Relaxed structures from a DFT study of Si on Ru's site at the basal ⟨a⟩ edge dislocation in Ru (P63/mmc)

They can include metastable forms and reference structures, such as a clean host or a free molecule. Learned potentials proposed many of the starting structures, and made any amorphous part.

The defect in the dipole's cell (Ru743Si), relaxed in PBEsol with the first 500 atoms held:
744
Lattice="41.8698 0 0 0.0729 25.5336 2.3305 0 0 9.3219" pbc="T T T"
Ru 9.901 5.577 0.554
Ru 15.733 1.311 0.733
Ru 7.262 1.406 0.698
Ru 10.095 1.443 0.69
Ru 12.938 1.419 0.696
Ru 16.022 5.474 0.738
Ru 13.245 5.621 0.669
Ru 26.88 0.746 0.822
Ru 29.653 0.678 0.839
Ru 24.102 0.865 0.804
Ru 21.319 1.009 0.784
Ru 18.534 1.159 0.763
Ru 26.981 4.971 0.786
Ru 24.264 5.072 0.781
Ru 21.541 5.201 0.775
Ru 18.815 5.339 0.767
Ru 8.628 3.496 1.405
Ru 11.547 3.532 1.365
Ru 31.076 15.544 1.428
Ru 28.512 15.559 1.446
Ru 20.036 3.173 1.536
Ru 17.249 3.324 1.504
Ru 14.428 3.473 1.461
Ru 25.691 7.139 1.548
Ru 28.376 7.061 1.546
Ru 28.44 11.312 1.517
Ru 25.809 11.398 1.529
Ru 23.187 11.537 1.545
Ru 25.926 15.669 1.498
Ru 23.345 15.846 1.531
Ru 28.304 2.821 1.577
Ru 25.554 2.906 1.566
Ru 22.799 3.031 1.552
Ru 23.013 7.254 1.551
Ru 20.35 7.39 1.56
Ru 17.712 7.539 1.58
Ru 15.136 7.723 1.636
Ru 20.576 11.691 1.563
Ru 17.971 11.848 1.583
Ru 15.368 11.998 1.605
Ru 7.533 12.089 1.621
Ru 10.146 12.115 1.636
Ru 12.755 12.094 1.623
Ru 20.738 16.004 1.55
Ru 18.112 16.15 1.561
Ru 4.835 16.262 1.568
Ru 7.493 16.35 1.574
Ru 15.468 16.273 1.569
Ru 10.153 16.38 1.577
Ru 12.812 16.356 1.575
Ru 12.62 7.874 1.74
Ru 10.159 7.818 1.769
Ru 11.422 5.6 2.842
Ru 8.68 5.588 2.918
Ru 28.592 17.646 2.932
Ru 31.086 17.719 2.886
Ru 33.555 17.657 2.933
Ru 8.665 1.425 3.028
Ru 11.523 1.447 3.008
Ru 14.332 1.374 3.049
Ru 28.467 13.443 3.032
Ru 26.085 17.808 3.018
Ru 36.075 17.835 3.034
Ru 25.491 0.802 3.143
Ru 22.711 0.936 3.125
Ru 19.927 1.083 3.104
Ru 17.135 1.235 3.081
Ru 28.34 4.937 3.118
Ru 25.622 5.018 3.114
Ru 22.904 5.135 3.109
Ru 20.179 5.269 3.102
Ru 17.424 5.408 3.087
Ru 14.637 5.551 3.055
Ru 28.409 9.181 3.082
Ru 25.753 9.265 3.088
Ru 23.11 9.389 3.096
Ru 20.483 9.535 3.108
Ru 17.877 9.694 3.126
Ru 25.853 13.541 3.052
Ru 23.251 13.691 3.074
Ru 20.646 13.848 3.094
Ru 18.035 14.002 3.112
Ru 15.413 14.139 3.127
Ru 7.516 14.218 3.138
Ru 12.781 14.225 3.141
Ru 10.149 14.255 3.145
Ru 23.505 17.998 3.076
Ru 38.666 18.003 3.083
Ru 20.871 18.149 3.099
Ru 41.309 18.143 3.099
Ru 2.106 18.274 3.105
Ru 18.208 18.285 3.106
Ru 4.784 18.389 3.108
Ru 15.529 18.399 3.109
Ru 7.47 18.469 3.11
Ru 10.157 18.503 3.111
Ru 12.845 18.476 3.11
Ru 23.964 22.217 3.147
Ru 21.185 22.365 3.122
Ru 1.918 22.499 3.104
Ru 18.419 22.509 3.104
Ru 4.67 22.621 3.091
Ru 15.664 22.633 3.09
Ru 7.418 22.709 3.08
Ru 10.166 22.745 3.076
Ru 12.916 22.717 3.08
Ru 28.269 0.706 3.165
Ru 15.295 9.866 3.158
Ru 7.577 9.971 3.202
Ru 10.145 9.992 3.228
Ru 12.716 9.982 3.209
Ru 26.804 22.048 3.212
Ru 35.439 22.073 3.187
Ru 29.651 22.044 3.258
Ru 32.563 22.01 3.283
Ru 10.095 3.496 3.707
Ru 12.965 3.523 3.729
Ru 15.847 3.402 3.819
Ru 7.219 3.535 3.766
Ru 29.798 15.538 3.765
Ru 32.359 15.541 3.765
Ru 27.219 15.601 3.803
Ru 24.638 15.758 3.849
Ru 6.004 24.78 3.836
Ru 14.339 24.794 3.835
Ru 8.776 24.852 3.818
Ru 11.563 24.857 3.816
Ru 26.929 2.857 3.902
Ru 24.178 2.965 3.89
Ru 21.42 3.101 3.875
Ru 18.645 3.248 3.851
Ru 27.032 7.095 3.877
Ru 24.351 7.192 3.88
Ru 21.679 7.32 3.885
Ru 19.028 7.463 3.896
Ru 16.419 7.627 3.931
Ru 27.124 11.348 3.852
Ru 24.496 11.463 3.868
Ru 21.881 11.614 3.884
Ru 19.273 11.769 3.903
Ru 16.671 11.926 3.925
Ru 14.065 12.057 3.946
Ru 22.046 15.927 3.871
Ru 19.427 16.079 3.886
Ru 3.511 16.205 3.895
Ru 16.792 16.215 3.895
Ru 6.163 16.311 3.901
Ru 14.141 16.321 3.902
Ru 8.823 16.374 3.906
Ru 11.482 16.376 3.906
Ru 25.163 20.055 3.914
Ru 37.018 20.067 3.911
Ru 22.414 20.2 3.89
Ru 39.795 20.197 3.889
Ru 0.649 20.329 3.881
Ru 19.677 20.339 3.882
Ru 3.369 20.455 3.876
Ru 16.955 20.466 3.876
Ru 6.086 20.557 3.871
Ru 8.803 20.618 3.868
Ru 11.521 20.618 3.868
Ru 14.239 20.567 3.871
Ru 25.485 24.225 3.919
Ru 22.684 24.381 3.895
Ru 19.899 24.53 3.872
Ru 17.116 24.674 3.852
Ru 13.884 7.835 4.021
Ru 8.841 12.116 3.961
Ru 11.449 12.112 3.962
Ru 34.244 19.921 3.964
Ru 28.156 19.956 4.011
Ru 28.278 24.123 3.964
Ru 31.118 24.094 3.968
Ru 8.9 7.882 4.086
Ru 11.399 7.853 4.086
Ru 30.942 19.965 4.109
Ru 10.269 5.571 5.209
Ru 29.826 17.681 5.232
Ru 32.326 17.655 5.23
Ru 13.051 5.58 5.301
Ru 27.34 17.704 5.299
Ru 34.816 17.721 5.333
Ru 21.319 1.009 5.445
Ru 18.533 1.158 5.423
Ru 15.732 1.314 5.398
Ru 7.263 1.408 5.362
Ru 10.099 1.441 5.35
Ru 12.938 1.415 5.354
Ru 26.981 4.971 5.446
Ru 24.264 5.072 5.442
Ru 21.542 5.2 5.436
Ru 18.805 5.34 5.428
Ru 16.055 5.485 5.403
Ru 27.08 9.217 5.416
Ru 24.429 9.324 5.422
Ru 21.794 9.461 5.431
Ru 19.177 9.613 5.447
Ru 29.773 13.424 5.356
Ru 27.157 13.481 5.372
Ru 24.552 13.614 5.393
Ru 21.949 13.77 5.415
Ru 19.341 13.926 5.434
Ru 24.804 17.913 5.388
Ru 37.364 17.922 5.394
Ru 22.193 18.076 5.422
Ru 39.986 18.074 5.423
Ru 0.77 18.21 5.434
Ru 19.542 18.219 5.433
Ru 3.444 18.335 5.437
Ru 16.87 18.346 5.438
Ru 6.126 18.435 5.439
Ru 14.188 18.442 5.44
Ru 8.813 18.493 5.441
Ru 11.502 18.498 5.441
Ru 0.54 22.431 5.442
Ru 19.799 22.439 5.442
Ru 3.295 22.563 5.428
Ru 17.041 22.574 5.428
Ru 6.044 22.671 5.416
Ru 8.793 22.734 5.408
Ru 11.54 22.739 5.406
Ru 14.29 22.681 5.415
Ru 26.879 0.745 5.482
Ru 29.655 0.68 5.501
Ru 24.102 0.865 5.465
Ru 16.585 9.782 5.469
Ru 14.003 9.938 5.516
Ru 16.725 14.076 5.45
Ru 6.198 14.183 5.463
Ru 8.833 14.246 5.474
Ru 14.098 14.19 5.466
Ru 11.465 14.251 5.474
Ru 25.371 22.137 5.498
Ru 36.843 22.145 5.501
Ru 22.573 22.291 5.466
Ru 8.864 9.995 5.552
Ru 11.425 9.997 5.553
Ru 28.251 22.013 5.587
Ru 31.119 22.04 5.611
Ru 33.997 21.997 5.553
Ru 8.654 3.524 6.037
Ru 11.563 3.492 6.06
Ru 14.411 3.491 6.104
Ru 31.078 15.544 6.089
Ru 28.507 15.555 6.109
Ru 10.173 24.868 6.145
Ru 28.303 2.821 6.237
Ru 25.555 2.905 6.227
Ru 22.8 3.03 6.213
Ru 20.034 3.174 6.195
Ru 17.253 3.323 6.17
Ru 25.691 7.139 6.209
Ru 28.375 7.061 6.207
Ru 23.013 7.254 6.212
Ru 20.35 7.39 6.219
Ru 17.717 7.541 6.242
Ru 28.44 11.312 6.177
Ru 25.809 11.4 6.19
Ru 23.187 11.538 6.206
Ru 20.576 11.691 6.224
Ru 17.971 11.849 6.244
Ru 25.928 15.674 6.16
Ru 23.345 15.846 6.192
Ru 20.739 16.005 6.21
Ru 18.112 16.15 6.222
Ru 4.835 16.262 6.229
Ru 7.493 16.349 6.235
Ru 15.468 16.273 6.23
Ru 10.152 16.38 6.238
Ru 12.812 16.356 6.235
Ru 23.795 20.131 6.23
Ru 38.414 20.13 6.224
Ru 21.04 20.27 6.215
Ru 41.158 20.264 6.215
Ru 2.01 20.394 6.209
Ru 18.316 20.404 6.209
Ru 4.727 20.509 6.204
Ru 15.597 20.52 6.204
Ru 7.445 20.594 6.2
Ru 10.162 20.626 6.198
Ru 12.879 20.6 6.2
Ru 24.083 24.305 6.236
Ru 21.291 24.456 6.213
Ru 18.507 24.604 6.193
Ru 4.617 24.726 6.174
Ru 15.727 24.736 6.174
Ru 7.388 24.823 6.159
Ru 12.949 24.831 6.153
Ru 15.139 7.734 6.302
Ru 15.369 11.998 6.266
Ru 7.533 12.088 6.28
Ru 10.145 12.115 6.297
Ru 12.755 12.094 6.286
Ru 26.579 19.988 6.261
Ru 35.618 19.996 6.271
Ru 29.694 24.09 6.309
Ru 32.552 24.109 6.29
Ru 26.886 24.164 6.268
Ru 10.139 7.82 6.431
Ru 12.633 7.89 6.387
Ru 32.526 19.946 6.404
Ru 29.79 19.934 6.478
Ru 8.727 5.606 7.514
Ru 31.066 17.72 7.548
Ru 11.46 5.591 7.553
Ru 33.562 17.645 7.607
Ru 28.604 17.662 7.579
Ru 17.135 1.237 7.741
Ru 8.673 1.441 7.674
Ru 11.529 1.432 7.689
Ru 14.325 1.382 7.705
Ru 14.614 5.551 7.693
Ru 28.409 9.181 7.743
Ru 25.753 9.266 7.749
Ru 28.466 13.443 7.695
Ru 25.854 13.541 7.713
Ru 23.251 13.691 7.735
Ru 26.087 17.817 7.684
Ru 36.074 17.832 7.694
Ru 23.509 18.001 7.739
Ru 38.669 18.001 7.742
Ru 7.418 22.709 7.742
Ru 10.167 22.744 7.737
Ru 12.915 22.716 7.74
Ru 28.265 0.705 7.822
Ru 25.493 0.8 7.807
Ru 22.712 0.935 7.785
Ru 19.926 1.083 7.765
Ru 28.34 4.937 7.779
Ru 25.622 5.018 7.775
Ru 22.904 5.135 7.77
Ru 20.178 5.269 7.763
Ru 17.427 5.41 7.752
Ru 23.109 9.389 7.757
Ru 20.483 9.535 7.768
Ru 17.878 9.694 7.788
Ru 15.296 9.871 7.82
Ru 20.646 13.849 7.755
Ru 18.035 14.002 7.772
Ru 15.413 14.14 7.789
Ru 7.516 14.219 7.8
Ru 12.781 14.225 7.801
Ru 10.149 14.255 7.806
Ru 20.871 18.149 7.758
Ru 41.309 18.143 7.761
Ru 2.105 18.275 7.767
Ru 18.207 18.285 7.767
Ru 4.785 18.389 7.769
Ru 15.53 18.399 7.77
Ru 7.469 18.47 7.771
Ru 10.158 18.503 7.772
Ru 12.845 18.476 7.771
Ru 23.968 22.215 7.813
Ru 21.182 22.366 7.782
Ru 1.919 22.499 7.765
Ru 18.419 22.508 7.765
Ru 4.671 22.622 7.751
Ru 15.664 22.633 7.752
Ru 7.572 9.978 7.861
Ru 10.147 9.992 7.889
Ru 12.711 9.979 7.872
Ru 32.588 22.04 7.914
Ru 26.789 22.065 7.855
Ru 35.429 22.061 7.863
Ru 29.669 22.006 7.952
Ru 7.233 3.523 8.403
Ru 10.09 3.501 8.373
Ru 12.978 3.547 8.415
Ru 29.799 15.545 8.422
Ru 32.359 15.534 8.429
Ru 21.419 3.101 8.536
Ru 18.647 3.249 8.515
Ru 15.836 3.402 8.469
Ru 27.032 7.094 8.539
Ru 24.351 7.193 8.541
Ru 21.679 7.32 8.545
Ru 27.124 11.346 8.514
Ru 24.496 11.464 8.529
Ru 21.881 11.613 8.545
Ru 27.218 15.601 8.463
Ru 24.641 15.761 8.508
Ru 22.045 15.927 8.533
Ru 19.428 16.078 8.547
Ru 39.789 20.197 8.549
Ru 0.649 20.33 8.542
Ru 19.678 20.338 8.543
Ru 3.37 20.455 8.537
Ru 16.956 20.466 8.537
Ru 6.086 20.557 8.532
Ru 8.803 20.615 8.529
Ru 11.521 20.622 8.529
Ru 14.238 20.566 8.532
Ru 19.899 24.531 8.533
Ru 17.116 24.675 8.513
Ru 6.003 24.781 8.498
Ru 8.778 24.85 8.479
Ru 14.338 24.793 8.495
Ru 11.565 24.858 8.479
Ru 26.929 2.857 8.563
Ru 24.178 2.964 8.551
Ru 19.03 7.463 8.559
Ru 16.42 7.631 8.595
Ru 19.273 11.769 8.564
Ru 16.671 11.928 8.587
Ru 8.841 12.112 8.62
Ru 11.449 12.118 8.625
Ru 14.064 12.053 8.607
Ru 3.511 16.204 8.556
Ru 16.792 16.216 8.557
Ru 6.163 16.312 8.562
Ru 14.141 16.32 8.564
Ru 8.823 16.373 8.567
Ru 11.483 16.377 8.567
Ru 27.972 19.916 8.646
Ru 34.109 19.956 8.64
Ru 25.195 20.064 8.578
Ru 37.046 20.061 8.569
Ru 22.405 20.2 8.551
Ru 28.279 24.119 8.621
Ru 31.122 24.092 8.628
Ru 25.484 24.228 8.584
Ru 22.684 24.38 8.554
Ru 13.888 7.837 8.66
Ru 8.905 7.877 8.739
Ru 11.405 7.865 8.753
Ru 31.312 19.96 8.766
Ru 29.821 17.669 9.887
Ru 32.321 17.66 9.899
Ru 29.773 13.418 10.015
Ru 27.158 13.485 10.033
Ru 27.336 17.702 9.981
Ru 34.813 17.72 9.978
Ru 24.803 17.91 10.046
Ru 27.08 9.218 10.076
Ru 24.429 9.323 10.083
Ru 21.794 9.461 10.093
Ru 19.177 9.613 10.107
Ru 16.581 9.779 10.133
Ru 24.551 13.611 10.053
Ru 21.949 13.771 10.076
Ru 19.341 13.926 10.095
Ru 16.725 14.075 10.112
Ru 6.198 14.181 10.124
Ru 8.833 14.248 10.134
Ru 11.465 14.249 10.136
Ru 14.098 14.192 10.126
Ru 37.364 17.924 10.055
Ru 22.192 18.076 10.081
Ru 39.985 18.074 10.086
Ru 0.77 18.21 10.094
Ru 19.542 18.219 10.095
Ru 3.444 18.335 10.098
Ru 16.87 18.346 10.099
Ru 6.126 18.434 10.101
Ru 14.188 18.444 10.101
Ru 8.813 18.495 10.102
Ru 11.502 18.497 10.102
Ru 22.571 22.291 10.124
Ru 0.54 22.431 10.102
Ru 19.8 22.439 10.104
Ru 3.295 22.563 10.089
Ru 17.041 22.575 10.089
Ru 6.044 22.671 10.077
Ru 8.793 22.735 10.068
Ru 11.541 22.739 10.069
Ru 14.289 22.68 10.076
Ru 14.004 9.938 10.177
Ru 8.863 10.001 10.21
Ru 11.424 9.991 10.218
Ru 28.238 21.991 10.223
Ru 33.982 22.011 10.238
Ru 25.381 22.137 10.17
Ru 36.852 22.145 10.153
Ru 31.124 22.035 10.268
Ru 4.617 24.724 10.837
Ru 15.725 24.739 10.833
Ru 7.392 24.823 10.816
Ru 12.953 24.833 10.817
Ru 10.167 24.869 10.807
Ru 26.602 19.988 10.945
Ru 35.639 19.993 10.914
Ru 23.791 20.129 10.887
Ru 38.411 20.131 10.888
Ru 21.041 20.27 10.877
Ru 41.159 20.264 10.876
Ru 2.01 20.394 10.87
Ru 18.316 20.404 10.87
Ru 4.728 20.509 10.865
Ru 15.597 20.52 10.865
Ru 7.445 20.593 10.861
Ru 10.162 20.626 10.859
Ru 12.88 20.6 10.861
Ru 26.892 24.157 10.934
Ru 24.082 24.303 10.898
Ru 21.292 24.456 10.874
Ru 18.506 24.604 10.854
Ru 29.687 24.105 10.951
Ru 32.544 24.093 10.967
Ru 29.75 19.946 11.086
Ru 32.478 19.928 11.131
Ru 4.471 1.298 0.74
Ru 4.172 5.47 0.748
Ru 7.103 5.578 0.681
Ru 32.44 0.684 0.838
Ru 35.214 0.751 0.819
Ru 37.987 0.866 0.802
Ru 40.769 1.006 0.783
Ru 1.677 1.149 0.762
Ru 29.699 4.915 0.788
Ru 32.416 4.92 0.787
Ru 35.136 4.976 0.784
Ru 37.849 5.073 0.777
Ru 40.57 5.197 0.772
Ru 1.427 5.334 0.767
Ru 0.191 3.168 1.536
Ru 2.962 3.311 1.513
Ru 5.788 3.47 1.456
Ru 31.065 7.032 1.546
Ru 33.751 7.064 1.548
Ru 36.453 7.144 1.546
Ru 39.114 7.256 1.545
Ru 31.073 11.28 1.512
Ru 33.706 11.314 1.517
Ru 36.339 11.405 1.53
Ru 38.963 11.54 1.544
Ru 33.651 15.555 1.456
Ru 36.231 15.683 1.505
Ru 38.817 15.85 1.535
Ru 41.429 15.998 1.55
Ru 31.051 2.791 1.58
Ru 33.801 2.825 1.575
Ru 36.547 2.908 1.564
Ru 39.299 3.033 1.551
Ru 41.764 7.388 1.554
Ru 2.551 7.529 1.577
Ru 5.148 7.698 1.621
Ru 41.578 11.688 1.56
Ru 2.316 11.836 1.58
Ru 4.92 11.983 1.602
Ru 2.19 16.139 1.561
Ru 7.662 7.888 1.708
Ru 5.597 5.536 3.048
Ru 31.078 13.42 3.021
Ru 33.69 13.445 3.037
Ru 36.601 0.803 3.142
Ru 39.378 0.941 3.123
Ru 0.287 1.076 3.104
Ru 3.071 1.223 3.083
Ru 5.876 1.366 3.051
Ru 31.058 4.91 3.12
Ru 33.776 4.94 3.116
Ru 36.491 5.021 3.11
Ru 39.208 5.135 3.103
Ru 0.06 5.267 3.099
Ru 2.802 5.401 3.093
Ru 31.07 9.156 3.08
Ru 33.73 9.184 3.082
Ru 36.388 9.27 3.086
Ru 39.031 9.392 3.091
Ru 41.661 9.531 3.103
Ru 2.403 9.681 3.123
Ru 36.301 13.55 3.052
Ru 38.905 13.686 3.078
Ru 41.514 13.846 3.093
Ru 2.259 13.99 3.111
Ru 4.883 14.127 3.126
Ru 38.25 22.216 3.148
Ru 41.029 22.362 3.12
Ru 31.045 0.668 3.172
Ru 33.83 0.71 3.159
Ru 4.991 9.848 3.151
Ru 4.372 3.386 3.818
Ru 29.757 11.285 3.844
Ru 32.39 11.288 3.844
Ru 34.942 15.608 3.811
Ru 29.679 2.797 3.911
Ru 32.427 2.8 3.909
Ru 35.175 2.862 3.901
Ru 37.922 2.962 3.886
Ru 40.678 3.095 3.872
Ru 1.572 3.241 3.857
Ru 29.721 7.038 3.876
Ru 32.41 7.041 3.876
Ru 35.098 7.097 3.875
Ru 37.784 7.197 3.867
Ru 40.44 7.321 3.871
Ru 1.23 7.456 3.893
Ru 3.855 7.609 3.922
Ru 35.025 11.347 3.854
Ru 37.654 11.476 3.865
Ru 40.272 11.619 3.88
Ru 1.012 11.759 3.901
Ru 3.617 11.913 3.923
Ru 6.225 12.043 3.942
Ru 37.52 15.774 3.851
Ru 40.12 15.928 3.873
Ru 0.873 16.071 3.886
Ru 36.746 24.236 3.919
Ru 39.541 24.38 3.893
Ru 0.45 24.524 3.873
Ru 3.228 24.663 3.854
Ru 6.406 7.809 3.983
Ru 33.953 24.124 3.956
Ru 40.767 1.006 5.444
Ru 1.678 1.149 5.425
Ru 4.471 1.295 5.398
Ru 29.7 4.918 5.45
Ru 32.418 4.918 5.449
Ru 35.134 4.974 5.443
Ru 37.86 5.064 5.442
Ru 40.558 5.189 5.438
Ru 1.422 5.333 5.427
Ru 4.198 5.465 5.408
Ru 6.971 5.612 5.357
Ru 29.74 9.16 5.411
Ru 32.4 9.159 5.412
Ru 35.062 9.222 5.413
Ru 37.721 9.336 5.427
Ru 40.347 9.479 5.428
Ru 1.099 9.603 5.442
Ru 32.38 13.418 5.356
Ru 34.996 13.491 5.376
Ru 37.605 13.618 5.396
Ru 40.21 13.772 5.416
Ru 0.952 13.919 5.434
Ru 3.57 14.061 5.449
Ru 32.442 0.682 5.499
Ru 35.212 0.75 5.481
Ru 37.989 0.867 5.462
Ru 3.702 9.759 5.466
Ru 6.279 9.924 5.506
Ru 39.644 22.29 5.46
Ru 5.777 3.46 6.131
Ru 33.646 15.562 6.114
Ru 31.053 2.792 6.241
Ru 33.8 2.824 6.237
Ru 36.545 2.904 6.226
Ru 39.299 3.044 6.211
Ru 0.19 3.165 6.197
Ru 2.967 3.312 6.17
Ru 31.066 7.032 6.207
Ru 33.768 7.066 6.207
Ru 36.435 7.141 6.217
Si 39.115 7.257 6.209
Ru 41.776 7.388 6.228
Ru 2.539 7.529 6.232
Ru 31.073 11.279 6.172
Ru 33.706 11.316 6.178
Ru 36.338 11.408 6.189
Ru 38.963 11.524 6.204
Ru 41.58 11.693 6.222
Ru 2.317 11.837 6.24
Ru 36.231 15.684 6.166
Ru 38.818 15.837 6.194
Ru 41.43 16.001 6.212
Ru 2.19 16.138 6.222
Ru 38.146 24.305 6.234
Ru 40.93 24.45 6.213
Ru 1.84 24.593 6.194
Ru 5.144 7.695 6.28
Ru 4.92 11.983 6.263
Ru 35.341 24.165 6.267
Ru 7.669 7.877 6.382
Ru 3.072 1.223 7.744
Ru 5.872 1.363 7.714
Ru 5.576 5.539 7.726
Ru 31.069 9.155 7.74
Ru 33.73 9.185 7.744
Ru 36.385 9.27 7.748
Ru 39.029 9.406 7.746
Ru 31.076 13.42 7.682
Ru 33.688 13.444 7.696
Ru 36.302 13.54 7.714
Ru 38.905 13.694 7.736
Ru 31.051 0.667 7.832
Ru 33.826 0.711 7.823
Ru 36.602 0.813 7.8
Ru 39.378 0.936 7.784
Ru 0.285 1.083 7.764
Ru 31.059 4.91 7.78
Ru 33.776 4.939 7.779
Ru 36.489 5.02 7.773
Ru 39.209 5.127 7.757
Ru 0.061 5.266 7.764
Ru 2.805 5.4 7.753
Ru 41.663 9.532 7.768
Ru 2.404 9.683 7.784
Ru 4.991 9.845 7.812
Ru 41.513 13.837 7.756
Ru 2.259 13.99 7.771
Ru 4.883 14.127 7.787
Ru 38.255 22.218 7.805
Ru 41.027 22.358 7.781
Ru 37.921 2.963 8.549
Ru 40.679 3.095 8.536
Ru 1.574 3.242 8.515
Ru 4.364 3.387 8.487
Ru 29.72 7.039 8.537
Ru 32.408 7.039 8.536
Ru 35.095 7.099 8.538
Ru 37.764 7.194 8.535
Ru 40.461 7.323 8.543
Ru 29.757 11.287 8.504
Ru 32.389 11.286 8.504
Ru 35.025 11.35 8.513
Ru 37.652 11.473 8.529
Ru 40.274 11.62 8.543
Ru 34.941 15.608 8.471
Ru 37.521 15.769 8.513
Ru 40.12 15.928 8.534
Ru 0.872 16.069 8.547
Ru 0.449 24.521 8.534
Ru 3.229 24.663 8.515
Ru 29.678 2.797 8.57
Ru 32.425 2.8 8.571
Ru 35.175 2.863 8.561
Ru 1.235 7.457 8.553
Ru 3.857 7.607 8.583
Ru 1.012 11.759 8.561
Ru 3.618 11.911 8.582
Ru 6.224 12.046 8.604
Ru 33.955 24.127 8.621
Ru 36.746 24.23 8.578
Ru 39.541 24.389 8.554
Ru 6.409 7.81 8.658
Ru 32.381 13.422 10.019
Ru 34.998 13.485 10.035
Ru 29.739 9.159 10.072
Ru 32.399 9.161 10.072
Ru 35.06 9.221 10.077
Ru 37.711 9.33 10.079
Ru 40.348 9.464 10.089
Ru 1.101 9.605 10.104
Ru 3.7 9.762 10.125
Ru 37.604 13.621 10.057
Ru 40.21 13.772 10.078
Ru 0.952 13.917 10.094
Ru 3.57 14.062 10.11
Ru 39.642 22.288 10.123
Ru 6.282 9.922 10.167
Ru 35.346 24.169 10.925
Ru 38.145 24.306 10.895
Ru 40.931 24.449 10.873
Ru 1.839 24.594 10.854
